Relaxed crystal structures

Sr(IO3)2·H2O (C2/c), relaxed in r2SCAN:
{"group": "C2/c", "cell": {"a": 13.255, "b": 7.743, "c": 8.899, "beta": 133.06}, "sites": [["Sr", "4e", 0, 0.1588, 0.25], ["H", "8f", 0.0269, 0.238, 0.8618], ["I", "8f", 0.1889, 0.4675, 0.704], ["O", "4e", 0, 0.8342, 0.25], ["O", "8f", 0.0817, 0.3373, 0.0926], ["O", "8f", 0.1437, 0.0665, 0.6212], ["O", "8f", 0.1829, 0.4129, 0.4999]]}

MoO2Cl2·H2O (Pmn21), relaxed in r2SCAN:
{"group": "Pmn2_1", "cell": {"a": 9.295, "b": 3.882, "c": 6.975}, "sites": [["Mo", "2a", 0, 0.302, 0], ["O", "2a", 0, 0.7466, 0.9698], ["O", "2a", 0, 0.2558, 0.2384], ["O", "2a", 0, 0.2462, 0.6709], ["Cl", "4b", 0.2447, 0.2235, 0.9386], ["H", "4b", 0.0839, 0.1651, 0.6022]]}

WO2Cl2·H2O (Pmn21), relaxed in r2SCAN:
{"group": "Pmn2_1", "cell": {"a": 9.516, "b": 3.782, "c": 6.931}, "sites": [["W", "2a", 0, 0.2752, 0], ["O", "2a", 0, 0.7492, 0.9651], ["O", "2a", 0, 0.2534, 0.2439], ["O", "2a", 0, 0.2547, 0.6666], ["Cl", "4b", 0.2403, 0.2324, 0.9402], ["H", "4b", 0.0818, 0.1942, 0.5907]]}

NbOCl3·H2O (P21/m), relaxed in r2SCAN:
{"group": "P2_1/m", "cell": {"a": 3.936, "b": 8.871, "c": 8.728, "beta": 90.72}, "sites": [["Nb", "2e", 0.2023, 0.25, 0.2581], ["O", "2e", 0.269, 0.25, 0.5118], ["O", "2e", 0.7546, 0.25, 0.2705], ["H", "4f", 0.359, 0.1614, 0.564], ["Cl", "2e", 0.25, 0.25, 0.9976], ["Cl", "4f", 0.2606, 0.5129, 0.302]]}

NbOCl3·H2O (P21/m), relaxed in PBE0:
{"group": "P2_1/m", "cell": {"a": 3.951, "b": 8.963, "c": 9.537, "beta": 91.36}, "sites": [["Nb", "2e", 0.2124, 0.25, 0.2713], ["O", "2e", 0.2899, 0.25, 0.5035], ["O", "2e", 0.7729, 0.25, 0.2828], ["H", "4f", 0.3763, 0.1625, 0.5521], ["Cl", "2e", 0.257, 0.25, 0.0345], ["Cl", "4f", 0.2782, 0.5091, 0.3108]]}

MoO2F2·H2O (P21/m), relaxed in r2SCAN:
{"group": "P2_1/m", "cell": {"a": 3.917, "b": 8.224, "c": 6.788, "beta": 100.46}, "sites": [["Mo", "2e", 0.3189, 0.25, 0.2475], ["O", "2e", 0.2934, 0.25, 0.9114], ["O", "2e", 0.4499, 0.25, 0.4967], ["O", "2e", 0.8707, 0.25, 0.2176], ["F", "4f", 0.3781, 0.4722, 0.1929], ["H", "4f", 0.39, 0.1556, 0.8553]]}

MoO2Cl2·H2O (P21/m), relaxed in r2SCAN:
{"group": "P2_1/m", "cell": {"a": 3.884, "b": 9.41, "c": 6.882, "beta": 92.05}, "sites": [["Mo", "2e", 0.1875, 0.25, 0.3082], ["O", "2e", 0.2231, 0.25, 0.9746], ["O", "2e", 0.2458, 0.25, 0.5504], ["O", "2e", 0.7417, 0.25, 0.2773], ["Cl", "4f", 0.2662, 0.4914, 0.2486], ["H", "4f", 0.2652, 0.1672, 0.8961]]}

NbOCl3·H2O (P21), relaxed in r2SCAN:
{"group": "P2_1", "cell": {"a": 3.945, "b": 6.808, "c": 11.804, "beta": 90.45}, "sites": [["Nb", "2a", 0.1998, 0, 0.2583], ["O", "2a", 0.7536, 0.9956, 0.2642], ["O", "2a", 0.2576, 0.7058, 0.3339], ["Cl", "2a", 0.2584, 0.3152, 0.1843], ["Cl", "2a", 0.2658, 0.0846, 0.4547], ["Cl", "2a", 0.2585, 0.8228, 0.0925], ["H", "2a", 0.3228, 0.681, 0.4121], ["H", "2a", 0.2794, 0.5853, 0.2902]]}

NbOCl3·H2O (P1), relaxed in r2SCAN:
{"group": "P1", "cell": {"a": 3.95, "b": 6.81, "c": 11.786, "alpha": 93.92, "beta": 91.24, "gamma": 90.03}, "sites": [["Nb", "1a", 0, 0, 0], ["Nb", "1a", 0.3511, 0.5576, 0.4847], ["O", "1a", 0.4121, 0.843, 0.4082], ["O", "1a", 0.4452, 0.0063, 0.0064], ["O", "1a", 0.906, 0.5626, 0.4782], ["O", "1a", 0.9394, 0.3034, 0.0765], ["H", "1a", 0.0175, 0.341, 0.1539], ["H", "1a", 0.3335, 0.8624, 0.3308], ["H", "1a", 0.3935, 0.9673, 0.4535], ["H", "1a", 0.9578, 0.4171, 0.0312], ["Cl", "1a", 0.4131, 0.2523, 0.5605], ["Cl", "1a", 0.4127, 0.4477, 0.2884], ["Cl", "1a", 0.4303, 0.7555, 0.6505], ["Cl", "1a", 0.9216, 0.1585, 0.8341], ["Cl", "1a", 0.9371, 0.6766, 0.9245], ["Cl", "1a", 0.9385, 0.9368, 0.1964]]}

NbOCl3·H2O (P21/c), relaxed in r2SCAN:
{"group": "P2_1/c", "cell": {"a": 3.95, "b": 6.811, "c": 23.491, "beta": 91.33}, "sites": [["Nb", "4e", 0.8236, 0.0125, 0.1287], ["O", "4e", 0.2687, 0.0182, 0.1319], ["O", "4e", 0.763, 0.3069, 0.167], ["H", "4e", 0.8417, 0.3353, 0.2058], ["H", "4e", 0.7814, 0.4259, 0.1444], ["Cl", "4e", 0.7438, 0.1908, 0.0457], ["Cl", "4e", 0.7608, 0.6981, 0.0908], ["Cl", "4e", 0.7627, 0.926, 0.227]]}

TiNbO4(OH) (Pnma), relaxed in r2SCAN:
{"group": "Pnma", "cell": {"a": 6.549, "b": 3.772, "c": 16.702}, "sites": [["Ti", "4c", 0.3204, 0.25, 0.0353], ["Nb", "4c", 0.7956, 0.25, 0.1212], ["O", "4c", 0.6397, 0.25, 0.9918], ["O", "4c", 0.2308, 0.25, 0.9152], ["O", "4c", 0.4765, 0.25, 0.1333], ["O", "4c", 0.0766, 0.25, 0.0794], ["O", "4c", 0.8359, 0.25, 0.2236], ["H", "4c", 0.4136, 0.25, 0.1882]]}

Sr(BrO3)2·H2O (C2/c), relaxed in r2SCAN:
{"group": "C2/c", "cell": {"a": 12.753, "b": 7.609, "c": 8.885, "beta": 132.81}, "sites": [["Sr", "4e", 0, 0.1514, 0.25], ["H", "8f", 0.033, 0.2509, 0.8644], ["Br", "8f", 0.1932, 0.475, 0.6978], ["O", "4e", 0, 0.8225, 0.25], ["O", "8f", 0.0951, 0.3406, 0.105], ["O", "8f", 0.1415, 0.0461, 0.6216], ["O", "8f", 0.1894, 0.4124, 0.5145]]}
